Relaxed surfaces of TiFeSi2 (Pbam)

Miller indices refer to the conventional cell with roughly a = 8.6 Å, b = 9.4 Å, c = 7.6 Å. A slab's termination, or an adsorbate's site, needn't be the most stable one. Unless it was free, the lattice is the bulk crystal's, which may come from another functional.

A (110) slab (24 Fe, 48 Si and 24 Ti atoms), relaxed in r2SCAN:
96
Lattice="7.6284 0 0 0 12.7169 0 0 0 26.3044" pbc="T T F"
Si 0 1.923 7.251
Si 0 8.716 7.633
Si 3.814 1.992 7.718
Si 2.605 6.032 7.725
Si 5.023 6.032 7.725
Ti 1.841 10.5 7.691
Ti 5.787 10.5 7.691
Fe 1.882 0.768 7.93
Fe 5.746 0.768 7.93
Ti 0 6.013 7.854
Si 3.814 8.795 7.984
Ti 1.741 3.542 8.236
Ti 5.888 3.542 8.236
Si 0 12.169 8.193
Si 3.814 12.132 8.276
Fe 1.849 7.983 8.84
Fe 5.779 7.983 8.84
Si 3.814 4.422 9.722
Ti 0 1.639 9.893
Si 0 4.351 9.861
Fe 1.856 12.138 9.93
Fe 5.773 12.138 9.93
Si 2.63 1.687 9.953
Si 4.999 1.687 9.953
Fe 1.878 5.818 9.996
Fe 5.75 5.818 9.996
Ti 0 9.948 9.984
Si 3.814 7.197 10.1
Si 2.634 9.873 10.083
Si 4.995 9.873 10.083
Si 0 7.264 10.151
Fe 1.901 3.585 11.041
Fe 5.728 3.585 11.041
Si 3.814 12.221 11.333
Si 0 12.166 11.442
Ti 1.819 8.018 11.79
Ti 5.809 8.018 11.79
Si 0 2.955 12.147
Fe 1.904 10.911 12.09
Fe 5.725 10.911 12.09
Si 3.814 3.011 12.153
Ti 0 5.548 12.221
Si 2.647 5.515 12.216
Si 4.982 5.515 12.216
Ti 1.807 1.024 12.361
Ti 5.821 1.024 12.361
Si 0 9.75 12.606
Si 3.814 9.795 12.67
Si 3.814 7.603 13.634
Si 0 7.648 13.698
Ti 1.807 3.657 13.943
Ti 5.821 3.657 13.943
Ti 0 11.85 14.084
Si 2.647 11.883 14.088
Si 4.982 11.883 14.089
Si 0 1.726 14.158
Si 3.814 1.671 14.151
Fe 1.904 6.487 14.214
Fe 5.725 6.487 14.214
Ti 1.819 9.38 14.514
Ti 5.809 9.38 14.514
Si 0 5.233 14.862
Si 3.814 5.177 14.972
Fe 1.901 1.096 15.263
Fe 5.728 1.096 15.263
Si 2.634 7.525 16.221
Si 4.995 7.525 16.221
Si 0 10.135 16.153
Si 3.814 10.202 16.204
Ti 0 7.45 16.32
Fe 1.878 11.58 16.308
Fe 5.75 11.58 16.308
Si 0 0.331 16.443
Ti 0 3.042 16.411
Si 2.63 2.994 16.351
Si 4.999 2.994 16.351
Fe 1.856 5.26 16.374
Fe 5.773 5.26 16.374
Si 3.814 0.26 16.583
Fe 1.849 9.415 17.464
Fe 5.779 9.415 17.464
Si 3.814 5.267 18.028
Ti 1.741 1.139 18.069
Ti 5.888 1.139 18.069
Si 0 5.229 18.112
Si 3.814 8.604 18.321
Fe 1.882 3.914 18.374
Fe 5.746 3.914 18.375
Ti 0 11.385 18.45
Si 3.814 2.689 18.587
Ti 1.841 6.899 18.613
Ti 5.787 6.899 18.613
Si 2.605 11.366 18.579
Si 5.023 11.366 18.579
Si 0 8.682 18.672
Si 0 2.759 19.054

A (100) slab (24 Fe, 48 Si and 24 Ti atoms), relaxed in r2SCAN:
96
Lattice="7.6284 0 0 0 9.3792 0 0 0 30.5171" pbc="T T F"
Si 2.61 2.953 7.347
Si 5.019 2.953 7.347
Ti 0 3.095 7.437
Ti 1.86 0.466 7.493
Ti 5.769 0.465 7.494
Si 0 5.702 7.594
Si 3.814 8.255 7.837
Si 3.814 5.712 8.089
Si 0 8.232 8.105
Fe 1.888 7.044 8.196
Fe 5.741 7.044 8.196
Fe 1.842 4.685 8.771
Fe 5.787 4.685 8.771
Si 0 1.144 9.094
Si 3.814 1.136 9.107
Fe 1.9 2.343 9.575
Fe 5.729 2.343 9.575
Si 0 3.733 9.947
Si 3.814 3.756 9.864
Ti 0 6.413 10.195
Ti 1.783 8.944 10.23
Ti 5.846 8.944 10.23
Si 2.632 6.398 10.3
Si 4.997 6.398 10.3
Ti 0 1.673 11.639
Si 2.647 1.7 11.67
Si 4.982 1.7 11.67
Ti 1.836 4.258 11.661
Ti 5.793 4.258 11.661
Si 3.814 8.474 11.936
Si 0 8.394 11.99
Fe 1.897 7.031 12.399
Fe 5.732 7.031 12.399
Si 0 5.818 12.764
Si 3.814 5.852 12.814
Fe 1.872 9.362 13.092
Fe 5.757 9.362 13.092
Si 0 3.546 13.423
Si 3.814 3.512 13.412
Fe 1.898 2.332 13.846
Fe 5.73 2.332 13.846
Si 3.814 0.872 14.187
Si 0 0.951 14.197
Ti 1.802 5.099 14.587
Ti 5.827 5.099 14.587
Ti 0 7.677 14.575
Si 2.647 7.652 14.556
Si 4.982 7.652 14.556
Ti 1.802 0.409 15.93
Ti 5.827 0.409 15.93
Ti 0 2.987 15.942
Si 2.647 2.962 15.961
Si 4.982 2.962 15.961
Si 0 5.641 16.32
Si 3.814 5.561 16.33
Fe 1.898 7.021 16.671
Fe 5.73 7.021 16.671
Si 0 8.235 17.094
Si 3.814 8.202 17.105
Fe 1.872 4.672 17.425
Fe 5.757 4.672 17.425
Si 3.814 1.163 17.703
Si 0 1.129 17.753
Fe 1.897 2.342 18.118
Fe 5.732 2.342 18.118
Si 0 3.705 18.527
Si 3.814 3.784 18.581
Si 2.647 6.389 18.847
Si 4.982 6.389 18.847
Ti 0 6.363 18.878
Ti 1.836 8.947 18.856
Ti 5.793 8.947 18.856
Si 2.632 1.709 20.217
Si 4.997 1.709 20.217
Ti 0 1.723 20.322
Ti 1.783 4.255 20.287
Ti 5.846 4.255 20.287
Si 0 8.423 20.57
Si 3.814 8.446 20.653
Fe 1.9 7.032 20.943
Fe 5.729 7.032 20.942
Si 0 5.834 21.423
Si 3.814 5.825 21.411
Fe 1.842 9.375 21.746
Fe 5.787 9.375 21.746
Fe 1.888 2.354 22.321
Fe 5.741 2.354 22.321
Si 3.814 1.023 22.428
Si 0 3.543 22.412
Si 3.814 3.565 22.68
Si 0 1.012 22.924
Ti 1.86 5.155 23.024
Ti 5.769 5.155 23.023
Ti 0 7.785 23.081
Si 2.61 7.643 23.17
Si 5.019 7.642 23.17

A (001) slab (24 Fe, 48 Si and 24 Ti atoms, net moment 4.7 μB), relaxed in r2SCAN with the first 36 atoms held:
96
Lattice="8.5878 0 0 0 9.3792 0 0 0 28.786" pbc="T T F"
Fe 0 0 13.034
Ti 5.762 0.418 12.978
Ti 1.468 4.271 12.978
Fe 4.294 4.69 13.034
Ti 7.12 5.108 12.978
Ti 2.826 8.961 12.978
Fe 3.557 2.341 13.065
Fe 7.85 2.349 13.065
Fe 0.737 7.03 13.065
Fe 5.031 7.038 13.065
Si 1.435 1.721 13.808
Si 5.729 2.969 13.808
Si 2.859 6.411 13.808
Si 7.153 7.658 13.808
Si 7.51 0.892 14.978
Si 3.977 1.164 14.978
Si 8.271 3.525 14.978
Si 3.217 3.798 14.978
Si 5.371 5.582 14.978
Si 0.317 5.854 14.978
Si 4.611 8.215 14.978
Si 1.077 8.487 14.978
Si 1.435 1.721 16.149
Si 5.729 2.969 16.149
Si 2.859 6.411 16.149
Si 7.153 7.658 16.149
Fe 0 0 16.923
Fe 3.557 2.341 16.891
Fe 7.85 2.349 16.891
Fe 4.294 4.69 16.923
Fe 0.737 7.03 16.891
Fe 5.031 7.038 16.891
Ti 5.762 0.418 16.978
Ti 1.468 4.271 16.978
Ti 7.12 5.108 16.978
Ti 2.826 8.961 16.978
Si 3.377 0.799 7.24
Si 7.671 3.89 7.24
Si 0.917 5.489 7.24
Si 5.211 8.58 7.24
Si 7.528 0.579 7.433
Si 3.234 4.11 7.433
Si 5.354 5.269 7.433
Si 1.06 8.8 7.433
Si 1.325 1.659 8.577
Si 5.619 3.031 8.577
Si 2.969 6.348 8.577
Si 7.263 7.72 8.577
Fe 3.472 2.291 9.039
Fe 7.766 2.398 9.039
Fe 0.822 6.981 9.039
Fe 5.116 7.088 9.039
Ti 5.774 0.512 9.44
Ti 1.48 4.178 9.44
Ti 7.108 5.202 9.44
Ti 2.814 8.867 9.44
Fe 0 0 9.493
Fe 4.294 4.69 9.493
Si 3.936 1.146 11.128
Si 8.23 3.543 11.128
Si 0.358 5.836 11.128
Si 4.652 8.233 11.128
Si 7.502 1.031 11.168
Ti 1.443 1.666 11.175
Ti 5.737 3.023 11.175
Si 3.208 3.659 11.168
Si 5.38 5.72 11.168
Ti 2.851 6.356 11.175
Ti 7.144 7.713 11.175
Si 1.086 8.348 11.168
Si 7.505 0.982 18.782
Si 3.968 1.137 18.799
Ti 1.454 1.681 18.789
Ti 5.748 3.008 18.789
Si 8.262 3.553 18.799
Si 3.211 3.708 18.782
Si 5.377 5.671 18.782
Si 0.326 5.826 18.799
Ti 2.839 6.371 18.789
Ti 7.133 7.698 18.789
Si 4.62 8.243 18.799
Si 1.083 8.397 18.782
Ti 5.801 0.434 20.563
Ti 1.507 4.256 20.563
Ti 7.081 5.124 20.563
Ti 2.787 8.945 20.563
Fe 0 0 20.677
Fe 3.579 2.334 20.742
Fe 7.873 2.356 20.742
Fe 4.294 4.69 20.677
Fe 0.715 7.023 20.742
Fe 5.009 7.045 20.742
Si 1.441 1.728 21.448
Si 5.735 2.962 21.448
Si 2.853 6.418 21.448
Si 7.147 7.651 21.448

A (010) slab (24 Fe, 48 Si and 24 Ti atoms, net moment 0.2 μB), relaxed in r2SCAN:
96
Lattice="7.6284 0 0 0 8.5878 0 0 0 33.4583" pbc="T T F"
Fe 1.946 4.46 7.425
Ti 1.726 7.103 7.917
Ti 5.882 7.182 7.937
Si 0.007 0.336 8.287
Si 7.576 5.311 8.279
Si 3.813 5.548 8.374
Si 3.8 0.009 8.612
Si 2.582 2.782 8.945
Ti 7.622 2.818 9.088
Si 4.941 2.881 9.134
Fe 5.758 0.747 9.605
Fe 5.701 5.025 9.598
Fe 1.859 0.692 9.652
Fe 1.89 5.04 9.757
Ti 0.005 7.144 10.31
Si 2.63 7.147 10.363
Si 5.017 7.148 10.38
Si 3.845 4.581 10.848
Si 7.574 4.627 10.882
Si 3.828 1.076 11.072
Si 7.622 1.084 11.07
Ti 1.833 2.836 11.567
Ti 5.812 2.811 11.635
Fe 5.755 0.012 12.049
Fe 1.873 0.011 12.064
Ti 5.81 5.744 12.484
Ti 1.821 5.762 12.46
Si 3.831 7.506 12.928
Si 7.617 7.489 12.992
Si 0.009 3.968 13.161
Si 3.817 3.957 13.188
Ti 7.625 1.456 13.72
Si 4.984 1.426 13.76
Si 2.646 1.456 13.752
Fe 1.901 3.566 14.382
Fe 5.732 3.558 14.388
Fe 5.729 7.841 14.408
Fe 1.897 7.857 14.384
Si 2.64 5.734 15.012
Si 4.977 5.734 15.013
Ti 7.626 5.751 15.041
Si 3.813 8.262 15.569
Si 7.627 8.265 15.595
Si 0.006 3.192 15.761
Si 3.809 3.214 15.836
Ti 1.817 1.465 16.301
Ti 5.814 1.466 16.308
Fe 1.869 4.296 16.737
Fe 5.76 4.292 16.721
Ti 1.815 7.122 17.15
Ti 5.812 7.124 17.157
Si 3.82 5.374 17.622
Si 7.622 5.396 17.698
Si 0.001 0.323 17.863
Si 3.815 0.326 17.889
Ti 0.003 2.837 18.417
Si 2.652 2.854 18.445
Si 4.989 2.854 18.446
Fe 1.899 0.748 19.05
Fe 5.731 0.731 19.075
Fe 1.897 5.031 19.07
Fe 5.727 5.022 19.076
Ti 0.003 7.132 19.738
Si 4.982 7.132 19.706
Si 2.644 7.163 19.698
Si 3.812 4.63 20.27
Si 7.62 4.621 20.297
Si 0.012 1.099 20.467
Si 3.796 1.082 20.53
Ti 1.819 2.845 20.973
Ti 5.807 2.826 20.998
Fe 1.873 8.576 21.409
Fe 5.756 8.577 21.395
Ti 1.817 5.777 21.824
Ti 5.796 5.752 21.891
Si 0.008 7.504 22.389
Si 3.799 7.512 22.385
Si 0.055 3.961 22.577
Si 3.783 4.009 22.611
Si 2.612 1.439 23.075
Si 4.999 1.442 23.095
Ti 7.624 1.444 23.148
Fe 5.739 3.549 23.701
Fe 5.769 7.896 23.804
Fe 1.927 3.562 23.862
Fe 1.871 7.843 23.854
Si 2.687 5.708 24.325
Ti 0.007 5.769 24.37
Si 5.046 5.806 24.512
Si 3.829 8.579 24.845
Si 3.816 3.035 25.085
Si 0.052 3.276 25.18
Si 7.621 8.25 25.17
Ti 1.744 1.403 25.52
Ti 5.904 1.484 25.54
Fe 5.681 4.128 26.032

A (021) slab (36 Fe, 72 Si and 36 Ti atoms), relaxed in r2SCAN:
144
Lattice="8.5878 0 0 0 17.9091 0 0 0 26.5218" pbc="T T F"
Si 1.404 8.311 7.444
Si 2.89 17.265 7.444
Si 3.97 5.413 8.027
Si 7.487 5.475 8.045
Si 0.324 14.367 8.027
Si 5.394 14.43 8.045
Ti 2.817 3.127 8.103
Ti 1.477 12.081 8.103
Si 4.498 1.12 8.175
Si 8.384 10.075 8.175
Fe 0.052 3.409 8.26
Fe 3.511 7.79 8.283
Fe 7.855 7.849 8.29
Si 5.681 8.664 8.318
Fe 4.242 12.364 8.26
Fe 0.783 16.745 8.283
Fe 5.026 16.804 8.29
Si 7.2 17.618 8.318
Si 0.861 1.161 8.351
Si 3.433 10.115 8.351
Ti 5.738 3.608 8.664
Ti 1.469 5.832 8.653
Ti 7.144 12.562 8.664
Ti 2.825 14.786 8.653
Ti 5.72 6.442 9.732
Ti 7.162 15.397 9.732
Si 7.497 2.069 9.928
Si 5.384 11.024 9.928
Ti 1.483 8.734 10.008
Ti 2.811 17.689 10.008
Si 1.435 3.639 10.184
Fe 3.589 4.531 10.24
Si 2.859 12.593 10.184
Fe 0.705 13.486 10.24
Si 3.999 2.24 10.29
Fe 7.854 4.522 10.267
Si 8.252 6.774 10.261
Fe 4.269 8.946 10.291
Si 0.295 11.194 10.29
Fe 5.028 13.476 10.267
Si 4.63 15.729 10.261
Fe 0.025 17.9 10.291
Si 3.189 6.845 10.423
Si 1.105 15.8 10.423
Ti 5.769 0.193 10.615
Ti 7.112 9.148 10.615
Si 5.742 4.234 11.209
Si 7.14 13.188 11.209
Si 1.439 1.586 11.331
Si 2.855 10.541 11.331
Ti 1.46 5.635 11.859
Ti 2.833 14.589 11.859
Si 5.398 7.861 12.048
Si 7.484 16.816 12.048
Fe 4.283 5.773 12.237
Si 0.305 7.96 12.232
Fe 0.011 14.727 12.237
Si 3.989 16.915 12.232
Fe 3.558 1.258 12.301
Fe 7.849 1.257 12.25
Si 8.24 3.509 12.272
Fe 0.736 10.213 12.301
Fe 5.033 10.211 12.25
Si 4.641 12.463 12.272
Si 5.733 2.211 12.4
Si 7.149 11.166 12.4
Si 3.206 3.651 12.49
Si 1.087 12.605 12.49
Ti 7.127 6.045 12.569
Ti 5.755 14.999 12.569
Ti 2.83 8.26 12.694
Ti 1.464 17.214 12.694
Ti 7.124 8.932 13.827
Ti 5.758 17.887 13.827
Ti 1.461 2.193 13.952
Si 5.382 4.586 14.031
Ti 2.833 11.147 13.952
Si 7.5 13.541 14.031
Si 2.855 6.026 14.122
Si 1.439 14.981 14.122
Si 0.348 4.729 14.25
Fe 5.03 6.979 14.221
Si 3.946 13.684 14.25
Fe 7.852 15.934 14.221
Si 8.283 0.278 14.289
Fe 4.305 2.465 14.285
Fe 0.739 6.981 14.271
Si 4.599 9.232 14.289
Fe 8.577 11.419 14.285
Fe 3.555 15.936 14.271
Si 3.19 0.376 14.474
Si 1.104 9.331 14.474
Ti 7.127 2.603 14.662
Ti 5.754 11.557 14.662
Si 7.149 6.651 15.191
Si 5.732 15.606 15.191
Si 2.846 4.004 15.313
Si 1.448 12.958 15.313
Ti 2.819 8.044 15.906
Ti 1.475 16.999 15.906
Si 5.399 1.392 16.099
Si 7.483 10.347 16.099
Si 4.589 5.998 16.231
Fe 8.563 8.246 16.231
Si 8.292 14.952 16.231
Fe 4.318 17.2 16.231
Si 0.336 1.463 16.26
Fe 0.734 3.716 16.255
Fe 4.999 3.706 16.281
Si 7.153 4.599 16.338
Si 3.958 10.418 16.26
Fe 3.56 12.67 16.255
Fe 7.883 12.661 16.281
Si 5.729 13.553 16.338
Ti 5.777 8.458 16.513
Ti 7.105 17.412 16.513
Si 1.091 6.169 16.594
Si 3.203 15.123 16.594
Ti 2.868 1.795 16.79
Ti 1.426 10.75 16.79
Ti 7.119 2.405 17.87
Ti 2.85 4.629 17.858
Ti 5.763 11.36 17.87
Ti 1.444 13.584 17.858
Fe 0.732 0.388 18.232
Fe 5.077 0.446 18.239
Si 7.727 7.076 18.171
Si 1.388 8.529 18.204
Fe 3.562 9.342 18.232
Fe 7.805 9.401 18.239
Si 5.154 16.031 18.171
Si 2.906 17.483 18.204
Fe 8.537 4.828 18.261
Si 4.091 7.117 18.346
Fe 4.345 13.783 18.261
Si 0.203 16.072 18.346
Ti 5.771 5.11 18.419
Ti 7.111 14.065 18.419
Si 1.101 2.762 18.477
Si 4.618 2.824 18.495
Si 3.193 11.716 18.477
Si 8.264 11.779 18.495
Si 5.698 8.88 19.078
Si 7.184 17.834 19.078

A (121) slab (36 Fe, 72 Si and 36 Ti atoms), relaxed in r2SCAN:
144
Lattice="11.4867 0 0 -1.3545 14.7674 0 0 0 25.9028" pbc="T T F"
Si -0.101 11.03 7.5
Si 10.679 7.262 7.735
Ti 8.195 6.672 7.758
Si 7.216 2.805 7.996
Si 7.42 11.147 8.087
Si 3.059 8.207 8.242
Fe 0.796 8.949 8.195
Fe 6.622 8.956 8.156
Si 2.256 10.695 8.251
Ti 2.726 13.273 8.317
Si 5.238 13.783 8.343
Si 3.421 2.787 8.413
Fe 10.269 5.003 8.411
Si 5.567 6.858 8.367
Fe 9.519 12.146 8.43
Ti 9.399 9.402 8.57
Si -0.005 13.416 8.59
Fe 2.576 0.678 8.712
Fe 8.241 0.805 8.728
Si 8.987 14.42 8.71
Ti 4.877 11.223 8.784
Si 9.609 2.733 8.866
Ti 5.363 1.208 9.144
Ti 0.867 3.141 9.314
Ti 5.512 4.291 9.312
Ti 1.118 6.392 9.382
Si 8.11 4.763 9.478
Si 2.936 4.617 9.795
Fe 3.885 6.7 9.909
Fe 9.687 6.755 9.941
Ti 7.159 12.957 9.939
Si 7.643 7.83 9.958
Si 4.892 8.868 9.98
Si -0.25 8.418 10.142
Ti 0.096 11.027 10.106
Si 0.826 0.655 10.223
Fe 7.001 10.051 10.234
Fe 7.682 2.572 10.329
Si 2.745 11.692 10.438
Fe 4.369 13.335 10.542
Si 2.267 14.47 10.52
Ti 2.296 9.016 10.628
Si 9.057 11.186 10.555
Fe 10.084 13.321 10.602
Si 10.869 4.831 10.689
Si 7.243 0.33 10.837
Si 6.006 6.423 10.954
Ti 9.777 0.88 11.077
Ti 3.082 2.226 11.085
Si 5.584 2.735 11.353
Si 5.449 11.453 11.353
Si 0.688 13.095 11.586
Fe 1.463 4.511 11.679
Fe 7.145 4.518 11.7
Si 2.397 6.725 11.745
Ti 9.198 8.928 11.747
Si 9.302 3.441 11.772
Si 0.44 2.425 11.858
Si 8.718 6.161 11.913
Fe 5.197 0.478 12.012
Fe 4.457 7.835 12.109
Ti 4.262 4.894 12.165
Si 0.249 9.487 12.217
Si 8.484 13.219 12.208
Ti -0.099 6.872 12.302
Si 6.551 8.949 12.316
Si 3.88 10.105 12.447
Fe 7.549 11.149 12.388
Fe 1.799 11.152 12.437
Si 3.356 12.989 12.74
Ti 10.378 11.592 12.886
Ti 5.98 13.558 12.904
Ti 7.529 1.874 13.017
Ti -0.914 14.675 12.999
Si 3.065 0.476 13.164
Fe 4.621 2.313 13.466
Fe 10.359 2.316 13.515
Si 2.541 3.36 13.456
Si -0.131 4.517 13.586
Ti 6.52 6.593 13.601
Si 9.423 0.246 13.695
Si 6.171 3.979 13.686
Ti 2.159 8.571 13.738
Fe 1.963 5.631 13.794
Fe 1.224 12.988 13.891
Si 9.189 7.305 13.99
Si 5.98 11.04 14.045
Si 8.605 10.024 14.13
Ti 8.709 4.537 14.156
Si 4.023 6.741 14.158
Fe -0.724 8.947 14.203
Fe 4.958 8.954 14.224
Si 5.733 0.371 14.317
Si 0.971 2.012 14.55
Si 0.837 10.731 14.55
Ti 3.339 11.24 14.818
Ti 8.13 12.585 14.826
Si 0.414 7.042 14.949
Si -0.822 13.136 15.066
Si 7.038 8.635 15.214
Fe 7.823 0.145 15.301
Si 8.85 2.28 15.348
Ti 4.125 4.449 15.275
Fe 2.052 0.131 15.361
Si 2.799 13.762 15.383
Si 3.675 1.774 15.465
Fe 10.225 10.894 15.574
Fe 10.907 3.415 15.669
Si 5.594 12.81 15.68
Ti 6.325 2.438 15.797
Si 6.671 5.047 15.761
Si 1.528 4.597 15.923
Si 10.265 5.635 15.945
Ti 10.748 0.508 15.964
Fe 8.22 6.71 15.962
Fe 2.535 6.765 15.994
Si 3.485 8.848 16.108
Si 9.798 8.703 16.425
Ti 5.303 7.074 16.521
Ti 0.908 9.174 16.59
Ti 5.553 10.324 16.589
Ti 1.058 12.257 16.759
Si 8.298 10.733 17.037
Ti 1.544 2.243 17.118
Fe 9.667 12.66 17.175
Fe 3.844 12.787 17.191
Si 7.565 13.813 17.193
Si 6.425 0.05 17.313
Ti 8.509 4.063 17.333
Fe 8.389 1.319 17.473
Si 0.853 6.608 17.536
Fe 7.638 8.462 17.491
Si 2.999 10.679 17.489
Ti 3.695 0.192 17.585
Si -0.172 14.45 17.56
Si 4.165 2.771 17.652
Fe -0.201 4.509 17.747
Fe 5.625 4.516 17.708
Si 3.362 5.258 17.661
Si 10.487 2.318 17.816
Si -0.795 10.661 17.907
Ti 9.712 6.794 18.145
Si 7.228 6.203 18.168
Si 6.522 2.435 18.403

A (120) slab (36 Fe, 72 Si and 36 Ti atoms), relaxed in r2SCAN with the first 57 atoms held:
144
Lattice="7.6284 0 0 0 19.5697 0 0 0 27.1119" pbc="T T F"
Ti 0 18.999 11.399
Si 2.643 19.006 11.445
Si 4.985 19.006 11.445
Si 0 5.554 11.53
Si 3.814 5.569 11.506
Si 0 10.481 11.466
Si 3.814 10.47 11.492
Ti 1.814 12.394 11.692
Ti 5.814 12.394 11.692
Si 3.814 2.039 11.921
Si 0 2.02 11.996
Ti 1.814 3.801 12.344
Ti 5.814 3.801 12.344
Fe 1.901 9.537 12.323
Fe 5.727 9.537 12.323
Si 3.814 16.448 12.413
Si 0 16.5 12.357
Fe 1.87 15.075 12.68
Fe 5.759 15.075 12.68
Si 3.814 13.701 12.946
Fe 1.901 1.043 13.037
Fe 5.727 1.043 13.037
Ti 1.814 6.778 13.016
Ti 5.814 6.778 13.016
Si 0 13.649 13.003
Si 3.814 8.54 13.439
Si 0 8.56 13.364
Ti 1.814 17.756 13.667
Ti 5.814 17.756 13.667
Si 0 5.025 13.83
Si 0 0.098 13.894
Si 3.814 0.11 13.868
Si 3.814 5.01 13.854
Si 2.643 11.143 13.915
Si 4.985 11.143 13.915
Ti 0 11.15 13.96
Fe 1.901 13.302 14.388
Fe 5.727 13.302 14.388
Ti 0 2.565 14.616
Si 2.643 2.607 14.598
Si 4.985 2.607 14.598
Fe 1.87 9.058 14.738
Fe 5.759 9.058 14.738
Si 2.643 15.509 14.878
Si 4.985 15.509 14.878
Ti 0 15.551 14.86
Fe 1.901 4.815 15.088
Fe 5.727 4.815 15.088
Ti 0 6.967 15.515
Si 2.643 6.974 15.56
Si 4.985 6.974 15.56
Si 0 13.091 15.646
Si 3.814 13.107 15.622
Si 0 18.019 15.582
Si 3.814 18.007 15.608
Ti 1.814 0.361 15.808
Ti 5.814 0.361 15.808
Si 0 2.962 7.25
Si 3.814 3.136 7.638
Ti 1.769 4.738 7.686
Ti 5.86 4.738 7.686
Si 0 13.889 7.907
Si 3.814 14.106 8.196
Fe 1.878 2.096 8.282
Fe 5.751 2.096 8.282
Si 0 8.778 8.251
Ti 1.768 15.655 8.336
Ti 5.861 15.655 8.336
Si 3.814 6.142 8.582
Fe 1.896 7.543 8.608
Fe 5.733 7.543 8.608
Si 3.814 8.766 8.638
Si 0 6.205 8.688
Si 0 0.947 8.97
Si 3.814 0.932 9.001
Fe 1.898 13.143 9.005
Fe 5.731 13.143 9.005
Ti 1.881 18.796 8.995
Ti 5.748 18.796 8.995
Si 3.814 11.909 9.421
Si 3.814 17.006 9.523
Si 0 17.094 9.497
Ti 1.779 10.171 9.55
Ti 5.85 10.171 9.55
Si 0 12.052 9.569
Ti 0 3.601 9.826
Si 2.642 3.62 9.881
Si 4.986 3.62 9.881
Fe 1.886 5.77 10.262
Fe 5.742 5.77 10.262
Ti 0 14.591 10.5
Fe 1.853 1.496 10.59
Fe 5.776 1.496 10.59
Si 2.652 14.631 10.553
Si 4.976 14.631 10.553
Ti 0 7.989 10.768
Si 2.632 7.97 10.795
Si 4.997 7.97 10.795
Fe 1.88 16.84 10.94
Fe 5.748 16.84 10.94
Si 0 9.541 16.113
Si 3.814 9.559 16.171
Fe 1.913 17.083 16.435
Fe 5.716 17.083 16.435
Si 0 4.489 16.465
Ti 1.827 11.32 16.459
Ti 5.801 11.32 16.459
Si 3.814 4.419 16.599
Fe 1.859 3.05 16.76
Fe 5.769 3.05 16.76
Si 0 1.606 17.117
Si 3.814 1.687 17.053
Ti 1.802 14.296 17.11
Ti 5.827 14.296 17.11
Fe 1.857 8.534 17.219
Fe 5.771 8.534 17.219
Si 0 16.1 17.441
Si 3.814 15.974 17.581
Ti 1.798 5.736 17.736
Ti 5.83 5.736 17.736
Si 3.814 7.48 17.812
Si 0 12.571 17.928
Si 3.815 12.583 18.037
Si 0 7.524 18.131
Ti 0 18.663 18.101
Si 2.614 18.709 18.173
Si 5.015 18.709 18.174
Fe 1.886 1.348 18.478
Fe 5.743 1.349 18.478
Ti 0 10.153 18.647
Si 2.628 10.127 18.755
Si 5.001 10.127 18.755
Fe 1.859 16.534 18.786
Fe 5.77 16.534 18.786
Ti 0.001 3.561 18.888
Si 2.603 3.529 18.996
Si 5.027 3.53 18.998
Fe 1.849 12.318 19.147
Fe 5.78 12.318 19.148
Ti 0 14.559 19.513
Si 3.814 1.228 19.551
Si 0 1.121 19.67
Si 2.612 14.483 19.724
Si 5.017 14.483 19.725
